Relaxed point defects in Mg3Be4Te7 (C2)

Each is one defect in a periodic cell, named by the atoms that it adds and removes. Nearby atoms may have rearranged, and its site needn't be the most stable one. Unless it was free, the lattice is the bulk crystal's, which may come from another functional.

Li in place of one Be atom (Be31LiMg24Te56, charge -1), relaxed in r2SCAN:
112
Lattice="11.6665 0 9.3723 1.5609 12.1599 -9.3965 -1.5609 12.1599 9.3965" pbc="T T T"
Mg 2.797 12.139 -5.375
Te 3.263 7.589 -3.062
Te 3.211 13.637 -3.079
Be 7.997 12.156 -2.66
Be 1.388 9.12 -2.627
Be 1.36 15.197 -2.629
Te 5.958 10.938 -2.015
Be 3.966 6.1 -1.224
Be 3.959 12.169 -1.241
Be 3.941 18.237 -1.246
Te 8.781 13.579 -0.768
Te 2.174 4.472 -0.663
Te 2.138 10.552 -0.74
Te 2.143 16.612 -0.742
Mg 0.001 0.013 0.005
Mg 0.009 6.097 0.004
Mg 6.592 9.149 -0.013
Mg 0.006 12.194 0.037
Mg 6.653 15.21 -0.029
Te 11.095 10.536 0.727
Te 4.545 13.572 0.722
Te 4.449 19.648 0.735
Te 4.471 7.508 0.761
Be 2.657 9.139 1.243
Be 9.283 12.167 1.22
Be 2.716 15.162 1.225
Be 2.635 21.278 1.237
Be 2.675 3.055 1.285
Te 0.661 1.807 2.019
Te 7.265 4.857 1.989
Te 0.652 7.896 2.007
Te 7.292 10.918 1.997
Te 0.799 13.918 1.983
Te 7.275 17.019 1.969
Te 0.654 20.019 2.009
Be 5.242 6.074 2.646
Be 11.845 9.096 2.623
Be 5.253 12.146 2.632
Be 11.848 15.201 2.623
Be 5.227 18.228 2.626
Te 3.386 4.527 3.122
Te 9.995 7.54 3.058
Te 3.41 10.584 3.089
Te 9.997 13.639 3.068
Te 3.394 16.673 3.074
Te 3.35 22.754 3.083
Mg 7.862 2.999 3.978
Mg 1.248 6.072 4.009
Mg 7.893 9.091 4
Mg 1.287 12.162 4.004
Mg 7.846 15.178 3.958
Mg 1.272 18.218 4.05
Mg 7.866 21.269 3.989
Te 5.804 1.258 4.69
Te 5.849 7.344 4.698
Te -0.767 10.411 4.699
Te 12.434 10.38 4.682
Te 5.824 13.424 4.686
Te 12.443 16.475 4.678
Te 5.826 19.517 4.666
Te -0.711 16.549 4.9
Mg 3.786 3.011 5.405
Mg 10.438 6.069 5.387
Mg 3.807 9.093 5.383
Mg 10.411 12.152 5.385
Mg 3.781 15.183 5.378
Mg 10.401 18.227 5.375
Mg 3.806 21.276 5.383
Te 8.248 16.686 6.229
Te 8.293 4.509 6.284
Te 1.669 7.562 6.311
Te 8.282 10.602 6.297
Te 1.674 13.645 6.337
Te 8.286 22.757 6.291
Be 6.449 6.062 6.741
Be -0.186 9.129 6.745
Be 6.426 12.159 6.745
Be 6.413 18.247 6.719
Be -0.15 15.238 6.844
Te 11.029 1.807 7.386
Te 4.398 4.852 7.387
Te 11.007 7.905 7.392
Te 4.389 10.922 7.379
Te 10.988 13.974 7.382
Te 4.39 17.005 7.384
Te 11.012 20.055 7.368
Be 9.031 3.049 8.13
Be 8.972 15.255 8.101
Be 9.002 21.292 8.131
Be 9.015 9.147 8.153
Be 2.398 12.176 8.164
Te 7.202 7.504 8.63
Te 7.177 13.581 8.63
Te 7.153 19.703 8.599
Te 0.581 10.542 8.651
Mg 5.025 9.095 9.361
Mg 5.06 15.215 9.391
Mg 11.638 18.229 9.364
Te 9.447 16.706 9.994
Te 9.53 4.468 10.121
Te 9.509 10.556 10.129
Te 2.917 13.585 10.155
Be 7.717 6.099 10.618
Be 7.646 12.143 10.642
Be 7.687 18.278 10.553
Te 5.65 10.871 11.36
Be 10.283 9.137 12.023
Be 3.654 12.137 12.035
Li 10.289 15.25 12.056
Te 8.437 7.564 12.47
Te 8.313 13.549 12.48
Mg 8.836 12.158 14.755
